Relaxed structures: amorphous Si70B16Mg14 oxynitride with 69% N

A learned potential made each cell by melting and quenching, and DFT then relaxed it at 0 K.

A cell of the glass, with its volume free (B7Mg6N39O18Si30), relaxed in r2SCAN+rVV10:
100
Lattice="10.5128 0 0 0 10.5128 0 0 0 10.5128" pbc="T T T"
Si 3.798 3.134 0.095
N 9.921 2.532 0.183
Si 3.882 6.103 0.217
Si 9.39 5.731 0.349
O 2.815 10.337 0.317
N 2.158 6.041 0.594
O 10.493 9.298 0.624
N 4.529 4.579 0.659
N 5.48 0.28 0.89
Si 6.818 9.665 0.889
Si 1.543 4.504 0.982
N 10.407 4.674 1.29
Si 3.903 0.381 1.352
Mg 9.586 0.879 1.48
N 3.713 2.101 1.518
B 10.033 3.29 1.599
O 8.708 6.576 1.565
N 4.151 7.154 1.579
N 7.802 0.274 1.721
N 6.635 3.022 1.782
N 6.526 8.208 1.839
B 0.792 9.471 1.767
Si 6.49 1.351 1.903
Si 5.734 4.373 1.941
Si 2.515 7.014 1.948
B 5.527 7.177 1.952
N 1.836 8.552 2.006
O 2.06 3.831 2.422
N 6.236 5.929 2.362
O 0.609 0.098 2.466
Si 7.554 7.013 2.632
N 9.905 2.6 2.853
Si 3.349 2.993 2.916
N 3.498 10.152 2.878
B 2.542 9.151 3.147
O 4.504 4.201 3.348
O 1.941 6.237 3.284
N 5.753 1.042 3.503
O 10.316 8.045 3.482
Mg 1.005 1.256 3.958
Si 4.307 0.431 4.132
Si 1.069 7.256 4.191
N 3.159 1.913 4.319
N 7.856 7.284 4.302
N 2.215 8.554 4.443
Si 9.424 2.886 4.475
Si 6.693 1.597 4.759
N 7.757 2.974 4.825
Si 4.483 5.29 4.831
N 4.586 6.946 4.754
Si 9.335 7.827 4.782
O 7.578 0.358 5.316
Si 3.649 8.205 5.289
O 6.065 5.052 5.411
N 0.048 6.619 5.445
N 10.34 3.905 5.539
N 4.366 9.873 5.458
N 10.059 1.529 5.657
N 5.513 2.435 5.729
Si 3.842 2.771 5.72
O 9.51 9.182 5.713
N 3.412 4.389 5.774
Mg 6.535 6.946 5.87
Si 6.678 3.66 5.992
B 9.994 5.286 5.971
Si 8.977 0.168 6.117
B 10.48 2.795 6.552
N 3.49 8.106 6.989
O 3.329 2.118 7.139
N 9.18 5.503 7.078
Si 4.458 9.484 7.127
Mg 2.123 4.263 7.414
O 6.042 9.038 7.443
N 7.03 3.747 7.651
O 8.526 10.486 7.684
Mg 0.039 6.758 7.756
N 0.461 3.017 7.858
O 1.865 6.111 7.919
O 6.97 6.411 7.944
N 6.101 1.045 8.02
Si 4.411 1.41 8.201
Si 7.963 5.13 8.164
Si 2.886 7.291 8.337
Si 7.046 10.144 8.362
N 3.705 10.4 8.36
Si 6.468 2.556 8.75
Mg 6.081 7.642 9.071
N 1.72 8.554 9.09
O 1.194 0.846 9.226
N 4.77 2.648 9.31
N 4.201 6.855 9.286
Si 2.31 10.18 9.319
Si 0.758 2.438 9.43
O 7.724 2.3 9.732
N 8.503 4.641 9.81
N 10.075 6.848 9.773
N 7.121 9.253 9.773
B 8.685 3.199 10.085
Si 0.472 8.12 10.139
N 2.077 3.403 10.188

A cell of the glass, with its volume free (B7Mg6N39O18Si30), relaxed in r2SCAN+rVV10:
100
Lattice="10.4778 0 0 0 10.4778 0 0 0 10.4778" pbc="T T T"
Si 10.159 1.958 0.062
Si 4.015 3.8 0.225
N 6.861 7.073 0.219
N 4.935 5.227 0.278
N 8.477 2.229 0.626
N 2.447 3.806 0.8
O 0.332 5.623 0.829
B 6.468 0.206 1.109
N 9.064 7.624 1.13
N 4.703 7.801 1.234
O 7.55 9.868 1.269
N 0.675 1.83 1.524
N 5.045 3.278 1.525
B 5.474 4.667 1.53
O 10.13 9.903 1.619
Si 10.44 6.852 1.76
Si 6.248 7.13 1.865
Si 8.778 9.071 1.993
N 5.384 0.221 2.091
Si 1.96 2.816 2.083
O 1.31 7.766 2.116
Si 8.397 2.453 2.345
Si 4.914 9.056 2.381
N 6.055 5.578 2.541
Si 0.061 0.659 2.586
O 9.186 3.855 2.648
N 3.272 1.732 2.687
Si 5.171 1.957 2.696
N 6.861 2.469 3.027
O 6.214 8.235 3.094
Si 2.785 0.237 3.219
O 10.209 6.198 3.25
N 9.143 1.217 3.299
N 1.414 3.968 3.274
N 3.446 9.139 3.331
Si 2.082 7.868 3.538
O 8.848 8.629 3.547
Si 10.28 4.569 3.588
N 1.228 0.188 3.723
O 2.714 6.35 4.019
N 4.239 4.306 4.136
Si 5.619 5.296 4.157
Si 2.599 4.633 4.287
N 5.16 2.051 4.738
Si 6.832 2.835 4.687
Si 8.635 0.818 4.928
B 4.143 3.081 4.943
N 1.391 8.259 5.024
N 6.782 4.482 5.066
N 7.314 10.209 5.098
N 10.055 4.699 5.227
Si 8.493 8.985 5.161
Mg 10.305 6.719 5.349
Si 0.918 9.893 5.273
O 5.383 6.38 5.481
O 0.378 2.192 5.591
N 8.22 2.353 5.57
N 2.861 3.214 5.627
N 9.77 10.16 5.57
Mg 3.582 7.469 5.685
Mg 5.736 0.429 6.009
Si 9.657 3.275 6.013
N 8.736 7.648 6.11
N 2.029 0.274 6.378
Si 1.776 2.012 6.353
Si 6.375 5.303 6.516
O 2.747 6.314 6.91
O 4.142 9.17 6.977
O 5.303 4.251 7.289
O 6.559 8.254 7.38
Mg 2.99 4.465 7.631
Si 7.989 7.373 7.591
N 5.739 1.432 7.739
N 9.788 3.427 7.651
N 7.434 5.757 7.689
Si 2.696 9.899 7.756
N 1.781 2.582 8.008
Si 5.18 8.457 8.113
Si 5.595 2.986 8.303
B 0.415 3.131 8.426
Si 2.562 6.984 8.435
N 1.844 8.584 8.412
B 2.968 2.039 8.749
N 3.378 0.674 8.823
Mg 8.529 4.431 8.806
N 4.343 7.181 8.819
Si 5.189 0.634 9.131
N 8.795 7.798 9.061
Mg 10.35 9.254 9.144
N 4.045 3.032 9.163
N 2.053 5.588 9.21
O 6.946 3.21 9.338
O 5.409 9.526 9.289
O 10.274 0.697 9.563
N 0.195 3.463 9.842
B 7.261 2.155 10.286
Si 5.097 6.86 10.305
B 8.229 7.463 10.329
N 6.305 1.106 10.428
Si 1.273 4.703 10.368

A cell of the glass, with its volume free (B7Mg6N41O17Si31), relaxed in r2SCAN+rVV10:
102
Lattice="10.3946 0 0 0 10.3946 0 0 0 10.3946" pbc="T T T"
Si 5.605 0.166 0.131
N 9.405 0.037 0.193
N 4.563 1.598 0.301
N 3.156 3.958 0.35
N 5.028 9.019 0.388
Mg 0.428 1.109 0.948
N 1.533 6.281 0.935
B 9.253 9.219 0.941
B 1.505 8.564 1.003
Si 10.206 6.675 1.056
N 0.064 8.364 1.185
N 7.811 4.111 1.257
B 5.26 2.04 1.449
N 8.025 8.621 1.424
Si 9.529 3.944 1.681
O 6.062 0.867 1.815
Si 3.584 3.988 2.05
O 5.87 5.863 2.088
N 10.378 2.638 2.172
N 5.21 3.276 2.172
N 2.456 8.512 2.182
N 9.882 5.505 2.293
Si 6.547 4.403 2.355
Si 2.197 6.792 2.543
N 3.511 5.633 2.604
O 1.469 0.634 2.903
B 4.828 6.199 2.968
Si 7.66 8.528 3.027
N 2.796 2.936 3.176
Si 1.157 2.291 3.266
Si 5.757 0.264 3.401
Si 2.487 9.755 3.408
B 10.337 5.804 3.628
N 6.057 9.004 3.56
N 4.074 0.467 3.766
N 1.028 6.744 3.829
O 7.811 7.069 3.758
O 8.55 9.711 3.792
N 6.951 4.365 4.05
N 4.941 6.793 4.229
N 6.87 1.325 4.303
Si 3.747 2.075 4.361
B 5.369 8.084 4.523
O 0.655 2.779 4.722
N 9.564 5.3 4.695
Si 7.911 5.734 4.66
N 2.118 9.022 4.863
Si 8.127 0.32 4.992
Si 6.685 2.915 5.02
Si 0.894 7.853 5.231
N 4.938 2.855 5.471
O 2.7 1.644 5.585
Mg 4.315 5.142 5.575
N 9.952 8.715 5.834
N 9.396 1.014 5.912
N 5.091 8.602 5.922
Si 1.606 2.904 6.037
O 7.194 9.814 6.146
Mg 3.273 10.044 6.06
N 2.504 4.277 6.218
B 5.837 9.781 6.323
N 7.654 3.052 6.386
Si 9.694 5.543 6.38
N 7.998 6.169 6.381
O 3.096 6.727 6.422
N 0.667 6.617 6.64
O 5.052 0.462 6.743
Si 10.176 10.08 6.735
Si 9.363 2.5 6.92
Si 2.003 5.635 7.032
Si 4.459 7.398 7.03
Mg 8.308 8.261 7.009
Si 4.743 2.074 7.122
N 9.923 4.16 7.233
N 5.327 5.985 7.241
N 0.774 2.167 7.328
N 1.453 10.1 7.558
Si 6.909 6.053 7.754
Si 7.316 3.13 8.064
O 9.161 9.853 8.054
N 3.398 1.974 8.17
O 5.764 2.699 8.196
N 3.706 8.413 8.245
Si 1.798 1.288 8.291
N 8.606 2.083 8.543
O 7.212 7.485 8.482
Si 2.078 8.839 8.473
O 1.967 5.312 8.727
N 7.405 4.718 8.791
Mg 0.53 3.593 8.897
Si 8.462 0.484 9.259
N 6.854 0.052 9.476
N 1.671 1.767 9.915
Si 3.275 2.403 9.903
Si 3.856 8.204 10.019
N 2.161 8.801 10.135
Si 8.351 4.878 10.165
Si 2.638 5.536 10.241
O 3.893 6.577 10.173
Mg 6.951 8.375 10.17
O 9.032 6.382 10.303
O 9.821 4.065 10.385

A cell of the glass, with its volume free (B7Mg6N39O18Si30), relaxed in r2SCAN+rVV10:
100
Lattice="10.4872 0 0 0 10.4872 0 0 0 10.4872" pbc="T T T"
Si 6.572 10.445 0.026
B 3.807 3.658 0.134
Mg 1.273 2.084 0.215
N 8.401 7.805 0.292
O 1.652 0.064 0.392
B 9.018 0.974 0.432
N 5.204 3.969 0.361
B 7.039 7.885 0.734
N 6.093 8.962 0.716
N 3.426 2.469 0.869
Si 8.584 6.182 0.854
O 6.224 1.26 0.969
N 0.745 3.931 0.983
Si 5.23 2.467 1.229
N 6.752 6.391 1.203
N 2.109 6.165 1.589
O 8.778 1.295 1.76
Si 2.151 9.978 1.839
N 3.347 8.823 1.875
Si 0.71 5.178 2.082
N 9.603 5.963 2.164
O 0.827 9.272 2.412
Si 3.22 2.578 2.647
Si 3 7.274 2.579
O 4.944 2.388 2.843
Mg 5.296 8.971 2.802
N 2.698 0.882 2.877
O 4.598 6.865 2.88
Si 6.207 6.463 2.978
Si 8.966 0.713 3.236
N 9.181 9.52 3.351
N 6.885 7.886 3.544
B 0.105 9.349 3.545
N 3.09 3.909 3.624
N 6.409 4.975 3.618
B 3.543 0.268 3.766
O 10.393 1.31 3.845
N 0.642 4.936 3.809
Si 9.61 5.77 3.895
N 2.145 7.053 4.058
O 7.767 1.004 4.293
Mg 5.061 3.752 4.307
Si 2.205 5.208 4.349
Si 8.271 8.425 4.299
B 7.388 4.368 4.432
N 4.449 10.089 4.42
O 9.41 7.246 4.595
N 8.716 4.633 4.679
N 0.78 9.518 4.876
O 6.87 3.214 5.15
Si 0.396 0.704 5.322
Si 1.651 8.122 5.371
O 1.736 1.498 5.809
N 7.97 9.272 5.799
Si 8.01 0.547 5.884
N 2.828 5.236 5.918
Mg 9.519 3.425 5.992
N 3.241 8.286 6.103
Si 4.263 9.59 6.067
N 9.567 1.206 6.342
O 6.596 6.867 6.652
Si 6.854 3.118 6.808
N 4.002 0.62 6.945
Si 2.916 6.774 6.852
N 1.209 7.209 6.866
N 6.821 1.349 6.95
N 5.47 4.159 6.966
Si 7.05 8.43 6.964
Si 3.781 4.398 7.064
N 5.615 9.294 7.052
Si 2.547 1.404 7.271
Si 5.554 0.406 7.648
N 8.194 3.821 7.584
Si 5.745 5.819 7.588
N 2.972 3.05 7.762
N 4.062 6.002 7.83
O 9.329 6.383 8.006
Mg 10.123 1.698 8.303
Si 0.301 7.141 8.328
N 1.49 0.716 8.376
O 7.775 8.646 8.388
Si 8.281 5.198 8.601
B 2.044 3.604 8.69
N 0.677 3.525 8.765
N 6.638 5.717 9.025
N 0.006 8.785 9.054
O 5.572 0.355 9.271
O 2.716 8.774 9.25
Si 1.485 9.785 9.288
N 1.095 6.133 9.525
Si 8.858 8.944 9.576
O 2.891 4.35 9.816
Si 0.186 4.607 10.025
O 9.955 1.601 10.224
N 8.989 4.994 10.155
N 8.244 10.453 10.199
Si 2.592 6.049 10.423
Mg 4.198 8.52 10.425
Si 5.653 5.651 10.47
N 4.216 6.517 10.452

A cell of the glass, with its volume free (B7Mg6N39O18Si30), relaxed in r2SCAN+rVV10:
100
Lattice="10.5305 0 0 0 10.5305 0 0 0 10.5305" pbc="T T T"
O 2.257 4.827 0.046
N 8.289 7.345 0.028
Si 3.269 3.474 0.106
N 0.59 7.915 0.541
N 10.35 1.567 0.594
N 2.227 2.162 0.568
O 5.934 9.063 0.797
Si 7.819 3.946 1.033
N 7.927 0.374 1.123
Si 2.329 0.548 1.197
N 9.513 4.045 1.403
B 2.594 5.03 1.421
O 3.914 0.134 1.483
N 3.774 4.232 1.609
Si 8.234 6.89 1.746
N 6.565 2.927 1.828
N 7.281 5.434 1.875
Si 7.026 9.613 1.87
Si 10.019 2.453 2.01
Si 0.814 7.201 2.055
N 1.545 5.643 2.191
Si 7.31 1.475 2.331
Si 5.004 3.417 2.431
Si 10.509 4.914 2.497
N 9.797 6.538 2.529
N 7.647 8.239 2.666
N 1.641 0.422 2.76
N 6.283 0.25 3.031
Si 4.532 0.393 2.988
N 8.773 1.938 3.142
O 1.437 8.214 3.189
N 4.258 2.074 3.267
N 0.142 3.359 3.447
Si 6.965 4.979 3.581
Si 2.079 9.657 3.73
Mg 2.006 2.253 3.774
N 5.442 4.325 3.839
B 9.209 3.122 3.889
N 3.815 9.641 4.046
N 8.366 4.154 4.373
Si 7.595 7.971 4.407
N 7.446 6.264 4.626
Si 4.436 3.222 4.734
N 2.847 3.719 4.762
Mg 0.239 7.772 4.968
B 8.469 5.374 5.175
O 8.955 8.389 5.215
N 6.406 8.859 5.198
O 1.181 9.616 5.177
Mg 6.491 0.655 5.409
N 1.198 6.077 5.43
Si 4.761 9.004 5.465
O 2.577 1.119 5.772
N 5.131 2.25 5.881
Si 2.326 4.807 5.862
B 0.257 5.329 6.174
N 9.354 5.622 6.293
Si 1.397 0.172 6.413
O 4.838 10.34 6.421
O 8.046 0.34 6.504
B 3.959 6.521 6.46
Si 4.026 1.232 6.589
N 4.102 7.844 6.57
N 3.798 5.243 6.728
Mg 7.773 8.987 6.823
N 0.188 1.211 6.889
N 0.959 4.252 6.905
Si 9.082 1.12 7.425
N 9.018 2.816 7.544
O 2.033 9.83 7.61
Si 0.245 2.867 7.657
Si 8.721 5.871 7.85
O 8.069 7.4 7.952
O 6.42 2.423 8.135
N 3.707 1.261 8.272
N 7.484 4.937 8.445
Mg 5.341 4.957 8.395
Si 7.756 3.295 8.579
Si 4.06 7.66 8.594
Mg 1.516 5.292 8.823
O 2.677 6.908 8.796
O 10.091 6.166 8.882
Si 2.9 10.352 8.889
O 8.889 0.558 8.972
Si 5.092 2.032 9.022
O 6.839 9.191 8.97
N 5.493 6.873 9.066
O 10.476 8.865 9.131
N 0.911 2.953 9.161
N 4.159 9.254 9.186
Si 7.012 7.544 9.281
N 4.544 3.488 9.595
Si 9.89 7.506 9.891
Si 5.595 9.782 9.893
O 5.635 0.854 10.022
N 8.021 2.845 10.207
B 0.891 9.066 10.185
N 1.845 10.147 10.296
Si 8.771 1.261 10.424
B 0.932 2.248 10.35

A cell of the glass, with its volume free (B7Mg6N39O18Si30), relaxed in r2SCAN+rVV10:
100
Lattice="10.3395 0 0 0 10.3395 0 0 0 10.3395" pbc="T T T"
N 9.719 3.54 0.072
Si 6.748 2.021 0.212
Mg 3.859 6.353 0.212
Si 8.32 4.433 0.299
N 4.419 4.371 0.49
Si 0.028 6.231 0.548
N 5.126 1.79 0.652
N 0.226 7.928 0.783
Si 9.533 1.957 0.864
N 2.187 0.328 1.162
Mg 6.902 7.162 1.231
Si 1.807 2.039 1.274
B 4.625 9.02 1.385
N 7.866 1.957 1.515
Si 4.494 3.068 1.563
N 4.994 7.646 1.671
N 7.862 4.681 1.994
N 0.349 2.109 2.07
N 0.13 5.53 2.108
O 3.029 2.697 2.154
O 2.784 6.36 2.181
N 4.259 9.938 2.44
B 2.847 10.215 2.364
Si 10.094 8.298 2.462
Si 7.407 3.151 2.735
N 5.662 3.237 2.896
Si 8.979 5.596 2.904
Si 4.14 6.969 2.923
N 8.578 7.336 2.856
O 9.756 9.768 2.854
Si 1.428 5.983 3.101
Mg 0.469 0.829 3.58
N 0.971 7.588 3.607
N 2.324 10.04 3.755
N 4.762 5.797 3.945
O 8.393 3.067 4.056
Si 4.952 4.111 4.209
O 1.674 4.846 4.155
Si 4.127 9.94 4.2
N 3.912 8.087 4.344
O 5.664 0.022 4.58
N 8.966 5.554 4.65
Si 8.314 7.231 4.577
Si 2.094 8.471 4.564
N 3.642 3.214 4.841
N 6.691 7.469 5.121
Si 5.043 6.956 5.223
Si 9.177 3.891 5.31
O 6.148 4.341 5.312
O 7.927 0.763 5.446
N 0.266 0.72 5.582
Si 2.185 4.036 5.587
O 3.613 0.507 5.822
N 0.454 3.286 5.764
N 8.885 8.508 5.798
Si 6.395 0.577 5.912
Si 9.21 10.276 6.002
Si 3.958 2.128 6.133
O 2.962 5.405 6.115
N 2.006 8.243 6.247
B 0.481 1.909 6.374
Si 7.266 8.253 6.522
N 5.71 2.021 6.558
Si 6.54 3.546 6.646
O 8.175 3.585 6.633
N 4.666 7.01 6.878
Si 2.668 6.709 7.048
Mg 0.114 7.694 7
O 6.514 9.631 6.983
N 2.855 2.935 7.15
Mg 2.147 10.073 7.178
N 1.032 6.103 7.554
O 9.107 0.12 7.666
N 7.398 7.085 7.742
N 0.718 1.598 7.842
O 5.822 4.554 7.819
Si 5.807 6.368 7.962
B 9.959 0.943 8.55
Si 2.197 2.217 8.539
B 1.618 5.902 8.774
O 2.957 6.472 8.778
O 9.634 8.134 8.831
N 3.295 0.847 8.888
Si 8.214 7.323 9.246
N 1.464 9.149 9.152
Mg 8.025 10.019 9.287
O 6.463 0.819 9.351
N 5.782 6.251 9.63
Si 5.634 4.578 9.726
Si 4.8 0.641 9.794
B 0.376 8.529 9.765
N 9.491 0.891 9.877
N 7.018 3.593 9.899
N 1.129 5.314 10.001
Si 2.648 9.946 10.018
N 1.752 2.845 10.061
B 0.724 3.91 10.113
N 8.722 6.041 10.227
O 7.493 8.423 10.188
N 4.317 9.414 10.326
